Relaxed structures: amorphous Hf51Si25Ti19Al5 oxide

A learned potential made each cell by melting and quenching, and DFT then relaxed it at 0 K.

A cell of the glass, with its volume free (Al2Hf17O65Si8Ti6), relaxed in r2SCAN+rVV10:
98
Lattice="10.4733 0 0 0 10.4733 0 0 0 10.4733" pbc="T T T"
O 1.142 3.5 0.073
O 1.775 7.917 0.066
O 9.941 1.538 0.222
O 5.625 6.457 0.191
O 6.197 3.986 0.77
Hf 7.377 5.832 1.01
O 6.456 9.478 0.993
O 7.704 1.99 1.141
O 2.747 5.346 1.129
Ti 2.567 9.221 1.145
O 1.389 0.311 1.303
Hf 0.927 6.619 1.411
Si 1.834 4.014 1.455
Si 9.11 1.279 1.577
O 3.98 8.06 1.598
O 2.596 2.832 2.151
O 8.931 10.209 2.167
O 0.587 4.716 2.257
O 9.764 7.254 2.366
Hf 6.355 2.885 2.508
O 7.147 7.288 2.47
O 1.543 8.314 2.566
Ti 7.094 9.228 2.599
O 4.857 1.639 2.671
O 10.03 2.046 2.689
O 8.33 4.96 2.668
O 3.232 10.16 2.944
Hf 1.757 1.403 3.21
O 5.464 4.366 3.396
Hf 10.177 8.984 3.475
Al 8.532 6.584 3.607
O 6.795 0.545 3.723
Hf 3.449 7.913 3.665
O 5.46 9.001 3.685
Hf 9.773 3.819 3.766
Ti 4.609 0.436 3.949
O 7.769 2.798 4.05
O 2.142 6.453 4.151
O 8.333 8.505 4.187
O 0.728 0.002 4.263
O 1.087 3.051 4.373
O 4.86 6.601 4.43
O 10.062 5.821 4.548
O 3.157 1.417 4.785
Si 4.922 4.985 4.78
Si 7.25 1.51 4.965
O 7.581 6.252 5.139
O 3.52 4.367 5.225
Si 0.925 6.544 5.237
O 0.513 8.156 5.213
Hf 6.362 7.903 5.263
O 3.385 8.97 5.349
O 5.911 1.86 5.831
O 9.37 3.681 5.815
O 8.396 1.015 5.989
Hf 2.348 2.992 5.989
O 5.918 4.573 6.042
O 6.447 9.675 6.138
Hf 1.578 9.912 6.164
O 1.069 1.376 6.402
Ti 7.979 4.85 6.426
O 1.311 6.005 6.706
O 5.267 7.446 6.835
Hf 9.796 2.071 7.083
Al 5.572 3.161 7.194
O 10.275 9.987 7.245
O 3.351 0.031 7.329
Ti 4.059 8.649 7.408
O 3.741 2.677 7.476
O 7.536 3.38 7.465
O 2.104 8.42 7.483
O 0.936 3.418 7.634
Hf 7.092 0.15 7.728
O 8.684 5.775 7.763
O 10.168 7.552 8.461
Si 9.756 9.127 8.505
O 8.57 1.529 8.617
O 5.928 1.675 8.62
Hf 1.757 6.812 8.581
O 8.151 9.235 8.583
O 5.38 9.648 8.646
O 5.708 4.216 8.737
Hf 3.991 0.988 8.935
O 2.844 5.051 8.899
O 3.81 7.541 8.987
Ti 2.088 3.311 9.07
O 1.795 1.267 9.256
Si 9.262 6.182 9.276
Hf 7.356 3.06 9.535
O 0.071 9.733 9.793
O 3.752 2.86 10.048
O 8.479 4.666 9.981
O 0.29 5.893 9.994
Hf 4.461 4.814 10.13
Si 0.724 0.637 10.297
O 8.359 7.078 10.3
Hf 5.111 8.416 10.35
O 3.708 10.078 10.455

A cell of the glass, with its volume free (Al2Hf17O67Si9Ti6), relaxed in r2SCAN+rVV10:
101
Lattice="10.7974 0 0 0 10.7974 0 0 0 10.7974" pbc="T T T"
Si 5.703 2.402 0.226
O 5.883 0.766 0.326
O 4.561 5.503 0.626
O 3.861 9.898 0.573
Hf 1.828 10.07 0.567
O 4.265 2.869 0.748
O 2.084 1.272 0.888
O 6.872 3.076 1.118
O 1.455 8.105 1.099
Hf 8.933 3.134 1.278
Hf 3.257 7.036 1.528
O 9.921 4.963 1.551
O 2.015 5.169 1.586
O 7.317 9.287 1.623
O 0.42 2.91 1.723
Hf 5.545 10.053 1.795
Ti 3.841 4.117 2.028
Si 0.616 4.528 2.142
O 8.581 1.431 2.328
O 4.817 8.174 2.396
O 7.467 6.781 2.541
O 9.935 7.312 2.513
O 1.532 10.195 2.595
O 9.864 9.719 2.741
Ti 0.539 8.436 2.772
Hf 1.678 1.439 2.909
Ti 8.366 8.485 2.863
O 4.072 5.736 3
O 5.918 0.54 3.241
O 2.679 3.19 3.196
O 8.239 3.84 3.177
O 5.087 3.466 3.309
O 2.126 7.393 3.304
Hf 6.823 2.405 3.496
Hf 9.005 5.656 3.552
Hf 5.709 6.646 3.601
O 0.32 4.798 3.737
Ti 9.336 0.525 3.765
O 0.047 1.576 3.965
O 3.178 0.848 4.339
O 7.996 9.795 4.375
O 8.519 7.463 4.667
O 6.934 5.42 4.753
O 8.078 1.462 4.854
Si 1.96 7.626 4.918
O 0.356 8.004 4.866
Hf 3.793 2.924 5.013
O 2.689 9.052 5.106
O 5.002 7.422 5.187
O 5.769 2.213 5.395
Si 3.36 10.434 5.437
O 10.292 10.498 5.352
O 9.424 5.227 5.555
Hf 6.729 0.138 5.704
O 1.847 2.794 5.656
Hf 0.364 4.144 5.839
O 2.462 6.431 5.845
Hf 9.308 8.839 5.852
O 4.883 10.295 5.857
O 4.567 4.447 6.126
Ti 7.77 5.719 6.32
Hf 0.373 1.031 6.599
O 10.157 2.664 6.617
O 2.441 0.167 6.733
Hf 4.371 6.396 6.761
O 7.674 9.513 6.933
O 3.904 2.248 7.233
O 6.454 6.908 7.186
O 7.377 4.284 7.284
Hf 5.801 3.112 7.393
O 8.994 7.213 7.374
O 6.626 1.178 7.498
O 0.933 4.92 7.532
O 3.509 8.006 7.811
O 0.622 7.956 7.886
O 10.258 10.644 7.856
Si 3.068 1.098 7.986
O 1.622 1.566 8.577
Si 10.072 7.361 8.6
Si 2.107 7.854 8.6
Hf 7.242 8.103 8.554
O 4.689 5.453 8.655
O 4.053 0.252 8.927
Si 0.955 5.239 9.096
Ti 6.378 0.46 9.199
O 5.835 9.403 9.163
O 5.916 2.551 9.416
O 10.313 6.008 9.417
O 2.037 6.436 9.394
Al 9.654 10.312 9.432
O 9.263 8.51 9.451
O 2.22 9.194 9.509
O 8.011 0.06 9.612
Al 4.086 9.311 9.616
O 6.585 6.798 9.916
O 1.25 3.99 10.015
Si 5.051 6.245 10.03
Hf 0.73 2.131 10.391
O 9.599 2.474 10.358
O 4.154 7.613 10.382
O 0.1 0.011 10.554

A cell of the glass, with its volume free (Al2Hf17O67Si8Ti7), relaxed in r2SCAN+rVV10:
101
Lattice="10.8524 0 0 0 10.8524 0 0 0 10.8524" pbc="T T T"
O 2.615 5.113 0.079
O 10.286 8.319 0.402
O 6.653 0.53 0.582
Hf 6.112 2.379 0.618
O 9.386 5.069 0.654
O 4.182 7.194 0.668
O 0.798 1.137 0.765
O 4.793 4.298 0.763
Ti 6.367 7.636 0.851
Si 3.798 5.579 1.081
Si 10.755 2.428 1.188
O 2.44 9.055 1.334
O 7.871 8.742 1.479
Hf 2.459 0.287 1.668
O 4.03 1.578 1.755
O 5.467 9.099 1.828
O 0.767 3.647 1.897
O 6.425 6.198 1.864
Al 6.907 10.229 1.852
O 9.472 2.341 2.158
Hf 9.703 8.203 2.292
Hf 9.796 4.895 2.565
O 3.478 5.957 2.609
Hf 3.79 8.152 2.617
O 6.104 2.622 2.699
O 0.335 6.692 2.885
Si 4.547 2.345 3.101
O 8.765 6.613 3.059
O 7.581 0.229 3.197
O 1.674 1.478 3.197
O 3.501 10.189 3.254
O 3.506 3.543 3.497
O 8.102 4.188 3.46
Ti 1.543 3.158 3.703
O 10.172 9.478 3.656
Hf 8.107 2.01 3.795
Hf 6.996 5.872 3.768
O 5.153 7.146 3.987
O 10.609 3.97 4.131
O 2.488 7.797 4.146
Si 1.241 6.809 4.239
O 4.551 1.429 4.478
O 1.846 5.289 4.566
Hf 3.944 5.469 4.704
Si 3.951 10.762 4.695
O 5.765 4.562 4.811
O 9.663 1.149 5.244
O 7.291 7.29 5.246
O 5.083 9.762 5.244
Al 9.855 10.193 5.21
O 7 2.056 5.372
O 2.667 0.069 5.62
O 1.307 2.935 5.574
O 0.409 6.914 5.653
Ti 5.635 8.061 5.669
Hf 0.007 4.792 5.923
O 8.519 9.453 6.145
O 3.719 4.116 6.191
Hf 5.448 2.861 6.257
O 9.05 5.68 6.257
O 4.531 6.73 6.39
O 0.257 10.153 6.421
O 9.521 3.32 6.611
Si 1.815 10.114 6.727
Si 9.905 1.742 6.823
O 2.332 8.595 6.796
Hf 8.403 7.501 7.063
O 3.919 1.903 7.269
Hf 2.296 3.128 7.267
O 6.368 8.422 7.358
Ti 8.12 4.469 7.499
O 1.356 5.024 7.468
O 6.665 3.468 7.647
O 8.818 0.996 7.738
O 0.451 1.846 7.733
Hf 7.555 10.36 7.725
O 7.141 6.055 7.798
Hf 1.453 7.135 7.761
O 5.922 0.519 7.909
O 2.214 0.028 8.139
O 10.264 7.424 8.083
Hf 5.207 6.654 8.401
O 4.462 4.762 8.777
Hf 4.195 0.602 8.87
O 9.165 4.581 8.942
O 3.257 7.085 8.873
O 8.45 8.965 8.861
O 2.286 2.696 9.323
O 1.255 8.443 9.342
O 4.531 9.508 9.352
Ti 1.046 0.979 9.482
Ti 10.223 8.782 9.548
O 10.65 10.618 9.522
O 4.751 2.192 10.025
Ti 3.646 3.818 10.023
O 6.286 7.192 10.004
Hf 3.044 8.649 10.225
Si 9.065 3.944 10.406
O 2.7 0.125 10.47
O 10.265 2.807 10.514
O 7.625 3.289 10.676

A cell of the glass, with its volume free (Al2Hf17O65Si8Ti6), relaxed in r2SCAN+rVV10:
98
Lattice="10.7533 0 0 0 10.7533 0 0 0 10.7533" pbc="T T T"
O 8.529 6.655 0.097
O 4.227 1.639 0.22
O 2.406 3.416 0.24
Hf 2.055 1.449 0.303
O 1.001 6.716 0.269
Si 3.235 9.2 0.254
Ti 1.121 4.909 0.555
O 9.276 2.722 0.675
O 4.664 6.477 0.739
O 7.528 9.548 0.763
Si 8.543 1.309 1.014
Hf 8.689 4.692 1.004
O 4.5 9.639 1.122
O 6.895 1.295 1.161
O 1.996 8.874 1.198
O 10.05 8.57 1.34
Si 0.731 7.871 1.368
Hf 5.517 2.835 1.577
O 10.526 4.802 1.752
Hf 8.219 7.918 1.874
O 1.264 1.179 2.057
O 2.565 5.398 2.14
Hf 6.08 10.277 2.056
O 7.332 3.6 2.193
Si 4.128 5.874 2.158
O 9.16 0.651 2.343
O 8.03 6.001 2.504
O 6.27 8.194 2.558
O 5.065 4.629 2.654
O 5.001 1.164 2.904
O 0.83 7.348 2.918
Ti 10.736 0.882 3.357
O 3.992 6.995 3.374
O 8.735 8.442 3.828
Hf 7.011 4.802 3.896
Hf 2.002 6.108 4.115
O 6.579 9.997 4.072
O 0.32 10.077 4.201
Hf 5.382 8.2 4.404
O 10.553 2.24 4.501
O 1.554 4.193 4.489
O 3.53 2.537 4.583
Hf 10.642 8.139 4.64
O 3.975 9.688 4.63
Ti 4.269 0.888 4.661
O 8.587 4.224 4.842
O 6.272 6.455 4.998
O 0.047 6.053 5.064
Ti 7.989 9.529 5.219
O 5.758 3.986 5.31
O 1.827 7.897 5.344
Hf 10.434 4.019 5.494
O 8.521 0.48 5.588
O 3.38 5.5 5.567
Ti 2.838 3.681 5.742
O 5.531 1.133 5.876
O 2.653 0.584 6.012
O 9.565 8.674 6.25
O 6.71 8.839 6.335
Hf 2.837 9.324 6.321
O 4.428 7.767 6.477
Hf 5.136 5.705 6.559
O 1.411 3.134 6.789
Hf 6.032 2.744 6.916
Si 8.757 0.903 7.117
O 10.207 1.535 7.425
O 4.239 3.914 7.369
O 9.542 4.021 7.483
O 6.826 4.662 7.464
O 1.074 9.878 7.486
Hf 1.466 1.212 7.561
O 7.775 2.025 7.684
Al 10.202 9.237 7.789
O 4.107 9.993 7.857
Hf 5.646 8.668 8.039
O 8.739 10.315 8.064
Si 8.276 4.811 8.153
O 8.648 6.365 8.155
O 2.976 1.8 8.715
O 5.392 2.111 8.737
O 5.322 6.662 8.661
O 10.031 8.289 9.219
O 7.439 8.372 9.18
Ti 4.511 0.619 9.276
Hf 9.769 2.688 9.32
O 6.086 10.367 9.273
Si 8.725 7.375 9.395
Hf 3.913 3.52 9.509
O 3.193 5.435 9.52
O 0.644 1.512 9.632
O 8.222 4.183 9.668
O 3.675 8.125 9.845
Al 7.795 10.082 9.761
O 0.117 4.232 9.949
Si 4.226 6.581 9.919
O 2.806 10.49 10.132
O 8.774 0.737 10.243
O 5.398 3.952 10.721

A cell of the glass, with its volume free (Hf17O66Si9Ti7), relaxed in r2SCAN+rVV10:
99
Lattice="10.7082 0 0 0 10.7082 0 0 0 10.7082" pbc="T T T"
Ti 9.174 1.396 0.148
O 0.478 8.151 0.159
O 3.196 1.877 0.321
O 8.826 7.446 0.335
O 7.435 1.028 0.379
Si 7.485 6.495 0.388
Ti 2.34 8.201 0.406
O 6.55 9.093 0.615
Hf 9.939 4.215 0.999
O 3.567 4.4 1.039
O 7.994 5.061 1.054
Si 2.344 5.423 1.159
O 9.876 10.648 1.158
Hf 2.981 0.404 1.602
O 6.484 6.841 1.649
O 1.009 4.716 1.71
O 9.299 2.385 1.825
Hf 9.972 8.722 1.775
O 2.735 6.818 1.888
O 2.067 9.198 1.958
O 4.823 10.286 2.11
Ti 6.111 8.693 2.386
O 1.264 1.193 2.5
O 8.142 8.751 2.654
Ti 10.144 0.911 2.879
O 5.695 4.321 2.934
O 3.663 1.67 3.141
Hf 7.294 5.488 3.055
O 0.458 7.341 3.051
O 9.371 5.438 3.254
O 4.617 7.944 3.357
O 10.324 9.866 3.447
Hf 2.607 8.085 3.577
O 6.161 1.734 3.832
Ti 4.95 0.377 3.922
Hf 2.016 2.431 4.018
Si 5.979 3.289 4.127
Si 10.259 6.493 4.103
O 6.271 9.607 4.138
O 3.125 10.039 4.102
O 8.631 0.82 4.192
O 10.65 2.489 4.223
O 2.622 4.304 4.168
O 6.985 6.971 4.277
O 7.511 3.788 4.549
Hf 8.397 9.49 4.613
O 9.504 7.647 4.979
Hf 8.982 2.515 5.239
O 3.999 6.34 5.201
O 4.915 3.654 5.312
Si 3.689 4.766 5.29
O 0.357 5.716 5.344
Hf 5.505 7.727 5.374
O 1.774 8.351 5.437
O 4.705 0.595 5.77
O 2.347 1.624 5.776
O 9.85 9.847 6.023
Hf 2.792 10.156 6.106
O 7.286 9.734 6.426
Hf 0.121 8.189 6.638
O 4.388 8.979 6.562
O 9.377 3.985 6.663
O 3.113 4.417 6.779
Si 10.414 5.196 6.77
O 9.407 1.587 6.955
O 6.343 6.856 6.974
O 9.726 6.495 7.412
Hf 3.415 2.403 7.517
O 1.208 9.846 7.487
Hf 5.536 10.59 7.559
Hf 8.915 10.429 7.713
O 0.767 4.52 7.808
O 3.312 0.356 7.958
O 5.32 2 7.974
O 1.313 7.187 8.182
O 1.471 2.027 8.334
Hf 2.591 5.615 8.442
O 9.635 8.702 8.424
O 7.262 0.453 8.468
Hf 10.245 2.821 8.47
Si 5.835 7.034 8.473
O 4.336 6.464 8.601
O 5.841 8.679 8.799
Ti 1.495 0.241 8.91
O 10.195 0.634 9.208
O 3.317 3.743 9.202
O 8.333 2.635 9.406
Hf 10.248 7.048 9.436
O 6.807 6.401 9.637
Ti 6.607 1.856 9.671
O 5.179 0.17 9.777
O 9.938 5.17 9.954
Si 5.401 9.373 10.256
O 2.086 6.119 10.387
O 2.108 10.193 10.446
O 10.616 2.764 10.489
O 5.531 3.086 10.526
Si 3.939 3.252 10.663
O 4.074 8.521 10.683

A cell of the glass, with its volume free (Al2Hf17O65Si8Ti6), relaxed in r2SCAN+rVV10:
98
Lattice="10.519 0 0 0 10.519 0 0 0 10.519" pbc="T T T"
Hf 5.571 8.567 0.027
O 1.682 6.583 0.333
Hf 9.634 9.544 0.274
O 6.288 1.699 0.42
Si 1.121 2.408 0.435
Hf 6.826 3.727 0.465
Hf 10.44 5.554 0.642
O 9.301 7.333 0.627
O 4.277 7.154 0.721
O 2.452 3.286 0.831
Al 2.487 8.164 0.822
O 8.858 0.755 0.944
O 3.792 0.861 0.871
O 0.991 9.312 1.236
O 6.76 7.172 1.342
Si 5.288 0.899 1.453
O 5.972 9.901 1.674
O 0.774 1.638 1.828
O 3.521 5.204 1.785
Ti 5.262 5.991 2.008
O 8.386 3.339 2.135
Si 8.247 7.284 2.073
Si 2.394 4.179 2.215
O 6.212 4.511 2.227
O 8.62 8.939 2.155
O 0.914 4.78 2.293
O 9.092 5.802 2.411
O 3.051 8.735 2.468
Hf 9.392 1.593 2.585
O 5.309 1.647 2.854
Ti 1.688 10.107 2.954
Si 8.805 4.41 3.331
Ti 7.146 9.494 3.338
O 4.819 6.565 3.629
O 7.544 7.49 3.615
O 7.991 0.577 3.739
O 2.865 3.61 3.694
O 10.471 0.141 3.774
O 2.758 0.768 3.848
O 9.844 3.298 4.066
Hf 3.717 8.033 4.263
O 5.525 9.27 4.256
Hf 4.36 2.14 4.47
O 1.806 9.047 4.547
O 7.955 5.004 4.555
O 2.359 6.36 4.888
O 9.943 6.798 5.02
O 6.093 2.747 5.127
Al 2.568 4.579 5.151
Ti 9.319 10.422 5.223
O 7.904 9.209 5.276
Si 0.829 6.391 5.65
Hf 7.887 7.051 5.554
O 4.407 0.704 5.849
O 0.931 4.709 5.843
O 6.13 5.894 5.808
Ti 10.419 2.958 5.948
Hf 2.55 10.413 5.89
O 1.253 1.596 6.04
O 3.502 3.479 6.121
O 3.902 8.828 6.134
O 9.273 1.367 6.187
Hf 6.942 4.087 6.164
Ti 5.799 9.696 6.205
O 8.89 3.778 6.632
O 0.02 9.679 6.63
O 6.3 8.059 6.824
O 1.061 7.267 6.995
O 6.803 0.292 7.257
O 8.94 7.723 7.333
Si 10.458 8.3 7.548
O 5.391 4.192 7.612
Si 3.962 3.379 7.743
Hf 5.571 6.318 7.757
O 0.196 2.905 7.897
O 7.686 5.539 7.853
O 2.203 10.392 7.881
Hf 0.429 0.92 7.982
O 4.2 1.906 8.296
O 3.818 6.59 8.503
Hf 9.181 4.046 8.676
O 2.882 4.121 8.67
O 9.361 0.405 9.024
O 10.145 5.794 9.089
O 10.485 8.569 9.13
Hf 7.3 0.675 9.166
O 7.698 2.736 9.153
Hf 8.388 7.033 9.232
O 6.375 7.186 9.333
Hf 3.479 0.401 9.449
O 5.445 10.241 9.39
O 1.476 1.332 9.791
O 7.764 9.137 9.941
Hf 3.386 5.468 10.07
O 3.406 9.031 10.115
O 5.268 4.737 10.307
O 8.264 5.048 10.412
O 10.5 3.506 10.496
